Relaxed surfaces of Li2PdCl6 (Fddd)

Miller indices refer to the conventional cell with roughly a = 7.1 Å, b = 10.0 Å, c = 21.2 Å. A slab's termination, or an adsorbate's site, needn't be the most stable one. Unless it was free, the lattice is the bulk crystal's, which may come from another functional.

A (111) slab (24 Cl, 8 Li and 4 Pd atoms), relaxed in r2SCAN+rVV10:
36
Lattice="6.1564 0 0 -2.0441 10.9494 0 0 0 24.7521" pbc="T T F"
Cl 2.76 5.536 7.169
Cl -0.652 7.223 7.586
Cl 2.633 8.75 7.96
Li 3.534 3.595 8.234
Cl -0.499 10.752 8.488
Cl 4.38 1.402 8.851
Pd 3.624 6.857 8.88
Li 0.484 8.498 9.269
Cl 1.542 2.993 9.413
Li 3.555 10.256 9.738
Cl 4.592 4.962 9.849
Pd 2.511 1.026 10.216
Cl 1.708 6.514 10.188
Cl 4.533 8.148 10.602
Cl 1.45 10.038 11.052
Li 2.537 4.469 11.252
Cl 0.63 0.656 11.52
Cl 3.484 2.238 11.96
Cl 0.58 4.106 12.792
Cl 3.434 5.687 13.232
Li 1.527 1.874 13.501
Cl 0.57 7.255 13.701
Cl 3.643 9.145 14.15
Pd 1.553 5.318 14.536
Cl 0.312 10.778 14.564
Cl 5.629 1.382 14.903
Li 4.622 7.037 15.014
Cl 2.522 3.35 15.34
Li 1.536 8.795 15.483
Cl -0.316 4.941 15.901
Pd -1.604 10.436 15.872
Cl 2.519 6.541 16.264
Li 0.53 2.749 16.518
Cl -0.613 8.542 16.792
Cl 2.672 10.07 17.166
Cl 1.304 0.807 17.583

A (110) slab (48 Cl, 16 Li and 8 Pd atoms), relaxed in r2SCAN+rVV10:
72
Lattice="6.1564 0 0 0 21.1172 0 0 0 25.6861" pbc="T T F"
Cl 3.745 1.053 7.128
Cl 0.667 20.065 7.128
Cl 0.442 2.633 7.172
Cl 3.842 4.358 7.195
Cl 0.764 16.759 7.195
Cl 3.52 18.484 7.172
Li 1.589 0.919 8.433
Li 4.667 20.198 8.433
Pd 4.714 2.64 8.508
Pd 1.636 18.477 8.508
Li 4.59 5.932 8.731
Li 1.512 15.185 8.731
Cl 5.632 0.947 9.824
Cl 2.554 20.171 9.824
Cl 2.791 2.628 9.854
Cl 5.379 7.923 9.897
Cl 2.519 9.532 9.947
Cl 5.598 11.585 9.947
Cl 2.301 13.195 9.897
Cl 5.869 18.489 9.854
Cl 5.666 4.227 9.955
Cl 2.571 6.21 10.027
Cl 5.649 14.908 10.027
Cl 2.588 16.89 9.955
Pd 3.506 7.915 11.309
Li 0.419 9.663 11.302
Li 3.497 11.455 11.302
Pd 0.428 13.202 11.309
Li 3.6 4.306 11.405
Li 0.522 16.811 11.405
Cl 4.468 9.582 12.629
Cl 1.39 11.535 12.629
Cl 4.492 6.315 12.686
Cl 1.624 7.924 12.661
Cl 4.703 13.193 12.661
Cl 1.414 14.802 12.686
Cl 4.508 2.634 13.025
Cl 1.64 4.244 13.001
Cl 4.718 16.874 13.001
Cl 1.43 18.483 13.025
Cl 1.664 0.976 13.058
Cl 4.742 20.141 13.058
Li 2.533 6.253 14.281
Li 5.611 14.865 14.281
Li 5.713 0.896 14.385
Pd 2.626 2.643 14.377
Pd 5.704 18.474 14.377
Li 2.635 20.221 14.385
Cl 3.613 1.027 15.739
Cl 3.561 4.349 15.659
Cl 0.466 6.332 15.731
Cl 3.544 14.785 15.731
Cl 0.483 16.768 15.659
Cl 0.535 20.09 15.739
Cl 0.753 2.636 15.789
Cl 3.342 7.93 15.832
Cl 0.264 13.187 15.832
Cl 3.831 18.481 15.789
Cl 0.5 9.612 15.862
Cl 3.578 11.505 15.862
Li 1.542 4.627 16.955
Li 4.62 16.491 16.955
Pd 1.418 7.919 17.178
Pd 4.496 13.198 17.178
Li 4.543 9.639 17.253
Li 1.465 11.478 17.253
Cl 2.29 6.2 18.491
Cl 5.69 7.926 18.514
Cl 2.612 13.192 18.514
Cl 5.369 14.917 18.491
Cl 2.387 9.506 18.558
Cl 5.465 11.611 18.558

A (101) slab (48 Cl, 16 Li and 8 Pd atoms), relaxed in r2SCAN+rVV10:
72
Lattice="10.0631 0 0 0 11.1386 0 0 0 28.551" pbc="T T F"
Cl 3.619 0.466 7.175
Cl 6.444 6.035 7.175
Cl 3.687 3.689 8.11
Cl 6.376 9.258 8.11
Li 6.059 3.962 8.273
Li 4.004 9.531 8.273
Cl 6.094 1.649 9.04
Cl 3.969 7.218 9.04
Pd 3.734 1.622 9.192
Pd 6.329 7.191 9.192
Cl 1.434 1.629 9.287
Cl 8.629 7.198 9.287
Li 3.702 5.029 10.301
Cl 6.24 5.154 10.32
Li 6.361 10.598 10.301
Cl 3.823 10.723 10.32
Cl 1.235 5.064 10.51
Cl 8.828 10.634 10.51
Cl 3.817 2.722 11.255
Cl 6.247 8.291 11.255
Li 1.298 2.718 11.461
Li 8.766 8.287 11.461
Cl 8.836 2.617 11.564
Cl 1.227 8.186 11.564
Cl 6.48 0.553 12.544
Cl 3.583 6.122 12.544
Cl 1.07 0.519 12.647
Pd 8.807 0.529 12.599
Pd 1.256 6.098 12.599
Cl 8.993 6.089 12.647
Cl 1.281 4.008 13.639
Cl 8.782 9.577 13.639
Li 8.832 3.872 13.753
Li 1.231 9.441 13.753
Cl 6.314 3.937 13.857
Cl 3.749 9.507 13.857
Cl 8.781 1.552 14.694
Cl 1.282 7.122 14.694
Li 6.262 1.618 14.798
Li 3.801 7.187 14.798
Cl 3.751 1.482 14.912
Cl 6.312 7.051 14.912
Cl 3.961 4.97 15.904
Cl 6.102 10.54 15.904
Cl 8.615 4.937 16.007
Pd 6.287 4.961 15.952
Cl 1.448 10.506 16.007
Pd 3.776 10.531 15.952
Cl 6.259 2.873 16.987
Cl 3.805 8.442 16.987
Li 3.734 2.772 17.09
Li 6.329 8.342 17.09
Cl 1.215 2.768 17.296
Cl 8.848 8.338 17.296
Cl 3.796 0.425 18.041
Cl 6.267 5.995 18.041
Cl 8.854 0.336 18.231
Li 1.329 0.461 18.25
Cl 1.209 5.905 18.231
Li 8.734 6.03 18.25
Cl 3.598 3.861 19.264
Cl 6.466 9.43 19.264
Pd 1.297 3.868 19.359
Pd 8.766 9.437 19.359
Cl 9 3.841 19.511
Cl 1.063 9.41 19.511
Li 9.036 1.528 20.278
Li 1.028 7.097 20.278
Cl 1.345 1.801 20.441
Cl 8.719 7.37 20.441
Cl 1.413 5.024 21.376
Cl 8.65 10.593 21.376

A (011) slab (36 Cl, 12 Li and 6 Pd atoms), relaxed in r2SCAN+rVV10:
54
Lattice="7.0948 0 0 0 11.6962 0 0 0 27.566" pbc="T T F"
Cl 1.111 2.278 7.134
Cl 2.436 8.127 7.134
Li 2.504 3.96 8.014
Li 1.044 9.808 8.014
Cl 4.16 5.598 8.351
Cl 6.483 11.446 8.351
Cl 0.871 5.624 8.587
Cl 2.677 11.472 8.587
Pd 0.965 1.231 9.209
Pd 2.583 7.079 9.209
Cl 6.35 2.671 9.878
Cl 4.293 8.519 9.878
Cl 2.552 2.724 10.06
Cl 0.995 8.572 10.06
Li 0.853 4.407 10.793
Li 2.695 10.255 10.793
Cl 0.867 0.189 11.293
Cl 2.68 6.037 11.293
Cl 4.452 0.03 11.681
Cl 6.19 5.878 11.681
Li 6.208 1.697 12.223
Li 4.434 7.545 12.223
Cl 0.744 3.396 13.07
Cl 4.538 3.387 13.085
Cl 2.804 9.244 13.07
Cl 6.105 9.235 13.085
Pd 6.185 4.88 13.783
Pd 4.458 10.728 13.783
Cl 2.804 0.516 14.496
Cl 6.105 0.525 14.481
Cl 0.744 6.364 14.496
Cl 4.538 6.373 14.481
Li 4.434 2.215 15.343
Li 6.208 8.063 15.343
Cl 6.19 3.882 15.885
Cl 4.452 9.73 15.885
Cl 2.68 3.723 16.273
Cl 0.867 9.571 16.273
Li 0.853 5.353 16.773
Li 2.695 11.201 16.773
Cl 0.995 1.188 17.506
Cl 2.552 7.036 17.506
Cl 4.293 1.241 17.688
Cl 6.35 7.089 17.688
Pd 2.583 2.681 18.357
Pd 0.965 8.529 18.357
Cl 0.871 4.136 18.979
Cl 2.677 9.984 18.979
Cl 4.16 4.162 19.215
Cl 6.483 10.01 19.215
Li 2.504 5.8 19.552
Li 1.044 11.648 19.552
Cl 2.436 1.633 20.432
Cl 1.111 7.481 20.432

A (100) slab (36 Cl, 12 Li and 6 Pd atoms), relaxed in r2SCAN+rVV10:
54
Lattice="10.0631 0 0 -5.0316 10.5586 0 0 0 26.456" pbc="T T F"
Cl 8.729 0.972 7.232
Cl -1.182 4.307 7.232
Pd -1.258 2.64 8.845
Cl 1.069 2.584 8.821
Cl 6.479 2.695 8.821
Cl 6.267 6.256 8.845
Cl -3.751 9.582 8.845
Li -1.438 5.944 8.901
Li 3.954 9.893 8.901
Cl -1.44 7.909 10.428
Cl 3.956 7.929 10.428
Cl 8.779 1.007 10.531
Cl -1.232 4.272 10.531
Pd -3.774 7.919 10.474
Li 1.251 0.973 10.551
Li 6.296 4.306 10.551
Cl 3.779 1.007 10.738
Cl 3.768 4.272 10.738
Cl 6.277 6.288 12.145
Cl -3.761 9.55 12.145
Li 3.784 6.169 12.333
Li -1.268 9.669 12.333
Cl 1.447 2.612 12.421
Pd 3.774 2.64 12.402
Cl 6.1 2.667 12.421
Cl 1.277 6.264 12.413
Cl 1.239 9.574 12.413
Cl 3.792 0.984 14.043
Cl 3.755 4.295 14.043
Cl -1.069 7.891 14.035
Cl 3.584 7.947 14.035
Li 6.3 0.889 14.123
Li 1.248 4.39 14.123
Pd 1.258 7.919 14.054
Cl 8.792 1.008 14.311
Cl -1.245 4.271 14.311
Cl 1.263 6.287 15.718
Cl 1.252 9.551 15.718
Li -1.265 6.252 15.905
Cl 6.263 6.286 15.925
Cl -3.748 9.552 15.925
Li 3.78 9.586 15.905
Pd -1.258 2.64 15.982
Cl 1.076 2.63 16.028
Cl 6.472 2.649 16.028
Li 1.078 0.665 17.555
Cl 8.783 0.977 17.611
Cl -1.235 4.302 17.611
Li 6.47 4.614 17.555
Pd -3.774 7.919 17.611
Cl -1.447 7.864 17.635
Cl 3.963 7.974 17.635
Cl 6.214 6.252 19.224
Cl -3.698 9.586 19.224

A (001) slab (24 Cl, 8 Li and 4 Pd atoms), relaxed in r2SCAN+rVV10:
36
Lattice="6.1564 0 0 -2.0682 5.7986 0 0 0 33.6026" pbc="T T F"
Cl 0.477 3.082 7.197
Cl 2.577 5.616 7.197
Li -1.551 4.349 7.455
Pd 1.527 4.349 8.846
Cl 3.378 2.94 8.861
Cl -0.324 5.758 8.861
Cl 0.55 3.021 10.507
Cl 2.504 5.676 10.507
Li 2.561 1.45 10.663
Li 1.527 4.349 12.396
Cl 1.613 0.094 12.518
Cl 3.509 2.805 12.518
Cl 4.462 0.108 14.16
Pd 2.561 1.45 14.163
Cl 0.66 2.792 14.16
Cl 1.605 0.101 15.807
Cl 3.517 2.798 15.807
Li -0.517 1.45 15.901
Li 2.561 1.45 17.702
Cl 4.683 0.101 17.795
Cl 0.439 2.798 17.795
Cl 1.384 0.108 19.443
Pd -0.517 1.45 19.44
Cl 3.738 2.792 19.443
Cl 4.692 0.094 21.085
Cl 0.431 2.805 21.085
Li -1.551 4.349 21.206
Li -0.517 1.45 22.939
Cl 3.628 3.021 23.095
Cl -0.574 5.676 23.095
Cl 0.3 2.94 24.742
Cl 2.754 5.758 24.742
Pd -1.551 4.349 24.757
Li 1.527 4.349 26.147
Cl 3.556 3.082 26.405
Cl -0.502 5.616 26.405

A (131) slab (48 Cl, 16 Li and 8 Pd atoms), relaxed in r2SCAN+rVV10:
72
Lattice="11.1386 0 0 3.3893 11.2732 0 0 0 28.2006" pbc="T T F"
Cl 2.75 3.917 7.176
Cl 9.455 7.889 7.972
Cl 13.041 6.926 8.229
Cl 4.946 5.767 8.731
Li 10.866 6.222 8.868
Cl 8.34 10.844 8.909
Pd 2.787 4.995 9.189
Cl 11.519 10.078 9.411
Cl 11.771 4.211 9.636
Li 6.283 10.069 9.72
Li 5.833 3.978 9.914
Pd 9.473 9.1 9.955
Cl 3.987 9.382 10.051
Cl 3.666 3.093 10.215
Li 12.929 8.16 10.406
Cl 7.433 8.13 10.541
Cl 7.272 2.237 10.783
Cl 10.612 7.341 10.989
Cl 10.683 0.965 11.26
Cl 2.834 6.122 11.285
Li 8.316 0.056 11.591
Cl 6.052 11.268 11.794
Cl 6.173 5.07 12.048
Cl 9.477 10.281 11.972
Pd 3.941 10.351 12.183
Cl 9.32 4.149 12.5
Li 3.816 4.238 12.477
Cl 12.988 9.415 12.584
Li 7.321 9.312 12.774
Pd 7.236 3.192 12.927
Cl 4.949 8.464 13.119
Cl 1.638 3.294 13.171
Li 10.562 2.179 13.447
Cl 5.15 2.251 13.383
Cl 8.262 1.29 13.802
Cl 8.381 7.389 13.922
Cl 0.498 0.067 14.278
Cl 11.756 6.166 14.398
Cl 3.729 5.205 14.817
Li 9.455 5.277 14.754
Cl 7.241 4.162 15.03
Cl 7.32 10.265 15.081
Pd 1.643 4.264 15.273
Li 4.948 9.417 15.426
Cl 10.419 9.314 15.616
Li 5.063 3.218 15.724
Cl 10.698 3.307 15.701
Pd 8.328 8.378 16.018
Cl 2.706 2.386 16.152
Cl 2.791 8.448 16.228
Cl 6.216 7.461 16.406
Li 11.701 7.4 16.61
Cl 6.045 1.334 16.916
Cl 9.335 6.491 16.94
Cl 9.405 0.115 17.211
Cl 1.607 5.219 17.418
Cl 4.835 10.599 17.66
Li 10.478 10.569 17.794
Cl 5.213 4.363 17.986
Cl 8.281 9.347 18.15
Pd 13.934 9.629 18.245
Li 3.046 3.478 18.286
Li 5.986 8.661 18.481
Cl 8.247 3.245 18.565
Cl 11.888 8.651 18.79
Pd 6.092 2.461 19.011
Li 9.151 1.234 19.333
Cl 3.929 7.885 19.292
Cl 3.933 1.689 19.469
Cl 6.976 0.53 19.972
Cl 13.952 10.84 20.229
Cl 6.13 3.539 21.024

A (102) slab (48 Cl, 16 Li and 8 Pd atoms), relaxed in r2SCAN+rVV10:
72
Lattice="10.0631 0 0 5.0316 12.7209 0 0 0 29.1655" pbc="T T F"
Cl 11.472 3.856 6.973
Cl 8.652 9.035 8.571
Cl 11.492 6.517 8.891
Cl 8.983 4.366 9.048
Li 9.136 6.76 8.969
Pd 11.349 4.202 9.222
Cl 3.576 4.081 9.365
Cl 1.089 1.916 9.596
Cl 6.531 1.513 10.092
Li 8.903 2.28 10.11
Cl 8.712 11.801 10.417
Li 11.062 11.912 10.625
Cl 11.112 9.542 10.737
Pd 8.75 9.507 10.842
Cl 6.448 9.508 10.917
Li 11.353 7.024 11.342
Cl 8.817 7.224 11.305
Cl 3.772 7.05 11.521
Cl 11.244 4.57 11.586
Li 3.661 4.52 11.734
Cl 6.321 4.344 11.852
Cl 4.022 2.063 12.291
Pd 6.347 2.075 12.378
Cl 8.676 2.119 12.461
Li 8.76 12.406 12.922
Cl 11.346 12.521 12.908
Cl 8.825 9.941 13.144
Cl 6.296 12.455 13.062
Li 6.303 9.938 13.305
Cl 13.848 9.779 13.39
Pd 3.775 7.482 13.806
Cl 6.103 7.475 13.806
Cl 11.511 7.505 13.799
Li 6.263 5.057 14.243
Cl 3.767 5.187 14.222
Cl 8.827 5.055 14.529
Cl 6.268 2.581 14.637
Cl 1.264 2.448 14.944
Li 8.832 2.579 14.922
Cl 3.583 0.13 15.367
Pd 1.256 0.153 15.36
Cl 8.992 0.16 15.36
Cl 6.278 10.577 15.775
Li 13.823 10.419 15.861
Cl 11.301 10.415 16.021
Cl 3.767 7.901 16.103
Li 11.366 7.95 16.243
Cl 8.78 7.835 16.257
Cl 6.419 5.516 16.705
Pd 8.748 5.56 16.788
Cl 11.073 5.572 16.874
Cl 8.773 3.292 17.314
Li 1.37 3.116 17.431
Cl 1.26 0.585 17.645
Cl 3.851 3.065 17.579
Li 3.742 0.611 17.823
Cl 6.278 0.412 17.861
Cl 13.678 10.848 18.248
Pd 11.376 10.849 18.324
Cl 9.014 10.815 18.428
Li 9.064 8.444 18.541
Cl 11.414 8.555 18.748
Li 6.192 5.356 19.056
Cl 8.564 6.122 19.073
Cl 3.942 5.719 19.569
Cl 1.455 3.555 19.801
Pd 3.746 3.433 19.943
Cl 6.112 3.269 20.118
Li 5.959 0.876 20.196
Cl 3.602 1.118 20.274
Cl 11.474 11.322 20.595
Cl 3.623 3.779 22.192

A (103) slab (60 Cl, 20 Li and 10 Pd atoms), relaxed in r2SCAN+rVV10:
90
Lattice="10.0631 0 0 0 14.9914 0 0 0 28.9387" pbc="T T F"
Cl 6.499 0.183 7.025
Cl 8.596 7.679 7.025
Cl 3.989 0.227 9.136
Cl 1.042 7.723 9.136
Cl 8.911 5.244 9.198
Cl 6.184 12.74 9.198
Pd 6.359 0.063 9.295
Pd 8.735 7.558 9.295
Cl 6.492 2.399 9.445
Cl 6.445 7.438 9.424
Cl 8.603 9.895 9.445
Cl 8.649 14.933 9.424
Li 4.161 2.534 9.581
Cl 3.536 4.858 9.593
Li 0.87 10.03 9.581
Cl 1.496 12.354 9.593
Li 1.111 5.457 9.748
Li 3.92 12.953 9.748
Cl 8.859 7.439 11.686
Cl 6.235 14.935 11.686
Li 6.381 7.383 11.839
Li 8.714 14.879 11.839
Cl 3.752 2.552 11.948
Pd 3.711 4.886 11.946
Cl 6.035 4.887 11.879
Cl 3.732 7.216 11.93
Cl 1.28 10.048 11.948
Pd 1.321 12.382 11.946
Cl 9.06 12.383 11.879
Cl 1.3 14.712 11.93
Li 6.337 2.381 11.964
Cl 1.381 4.902 12.031
Li 8.758 9.876 11.964
Cl 3.651 12.398 12.031
Cl 8.803 2.412 12.139
Cl 6.292 9.908 12.139
Cl 3.783 4.883 14.262
Cl 1.248 12.379 14.262
Cl 8.807 0.038 14.413
Li 3.803 7.391 14.412
Cl 6.288 7.533 14.413
Li 1.229 14.887 14.412
Cl 1.075 2.37 14.469
Cl 6.483 2.37 14.469
Pd 8.808 2.37 14.469
Cl 8.807 4.703 14.526
Li 1.229 4.846 14.526
Cl 3.956 9.866 14.469
Pd 6.287 9.866 14.469
Cl 8.612 9.866 14.469
Cl 6.288 12.199 14.526
Li 3.803 12.341 14.526
Cl 1.248 7.353 14.677
Cl 3.783 14.849 14.677
Cl 8.803 2.328 16.8
Cl 6.292 9.824 16.8
Cl 3.651 7.334 16.907
Cl 1.381 14.83 16.907
Cl 3.752 2.189 16.99
Li 6.337 2.36 16.974
Cl 1.3 5.02 17.009
Pd 1.321 7.351 16.993
Cl 1.28 9.685 16.99
Li 8.758 9.856 16.974
Cl 3.732 12.516 17.009
Pd 3.711 14.846 16.993
Li 8.714 4.853 17.099
Cl 9.06 7.349 17.06
Li 6.381 12.349 17.099
Cl 6.035 14.845 17.06
Cl 6.235 4.797 17.253
Cl 8.859 12.293 17.253
Li 3.92 6.779 19.191
Li 1.111 14.275 19.191
Cl 1.496 7.379 19.346
Cl 3.536 14.874 19.346
Li 4.161 2.207 19.357
Li 0.87 9.703 19.357
Cl 6.492 2.342 19.493
Cl 8.649 4.799 19.514
Cl 8.603 9.838 19.493
Cl 6.445 12.295 19.514
Pd 6.359 4.678 19.643
Pd 8.735 12.174 19.643
Cl 6.184 6.993 19.741
Cl 8.911 14.488 19.741
Cl 3.989 4.514 19.803
Cl 1.042 12.009 19.803
Cl 6.499 4.558 21.913
Cl 8.596 12.053 21.913

A (111) slab (36 Cl, 12 Li and 6 Pd atoms), relaxed in r2SCAN+rVV10 with the first 22 atoms held:
54
Lattice="6.1564 0 0 -2.0441 10.9494 0 0 0 30.3437" pbc="T T F"
Cl 0.647 0.655 11.572
Cl 3.498 2.238 12.021
Cl 0.566 4.106 12.732
Cl 3.417 5.688 13.18
Li 1.515 1.922 13.536
Cl 0.558 7.277 13.607
Cl 3.637 9.195 14.134
Pd 1.515 5.333 14.473
Cl 0.339 10.779 14.578
Li 4.593 7.013 14.934
Cl 5.688 1.419 15.001
Cl 2.464 3.389 15.343
Li 1.515 8.744 15.409
Cl -0.387 4.978 15.766
Pd -1.563 10.424 15.871
Cl 2.471 6.562 16.209
Cl -0.607 8.481 16.736
Li 0.481 2.885 16.807
Cl 2.691 10.069 17.164
Cl 1.43 0.702 17.612
Cl 4.654 2.57 18.323
Cl 1.349 4.153 18.771
Cl 2.766 5.531 7.173
Cl -0.645 7.227 7.591
Cl 2.642 8.756 7.973
Li 3.535 3.589 8.245
Cl -0.486 10.759 8.536
Cl 4.394 1.403 8.901
Pd 3.63 6.854 8.882
Li 0.496 8.494 9.286
Cl 1.555 2.985 9.445
Cl 4.602 4.958 9.843
Li 3.564 10.252 9.768
Cl 1.711 6.505 10.179
Pd 2.526 1.028 10.266
Cl 4.538 8.14 10.61
Cl 1.464 10.033 11.09
Li 2.546 4.461 11.251
Li 5.606 0.347 19.092
Cl 4.644 5.724 19.254
Cl 1.57 7.618 19.734
Pd -0.53 3.78 20.077
Cl 4.397 9.252 20.165
Cl 1.506 10.799 20.5
Li 2.544 5.505 20.576
Cl 0.441 1.823 20.899
Li -0.544 7.263 21.058
Cl 3.758 3.404 21.442
Pd 2.478 8.903 21.462
Cl 0.437 4.998 21.808
Li 4.617 1.219 22.099
Cl 3.467 7.002 22.37
Cl 0.597 8.53 22.752
Cl 3.343 10.226 23.171
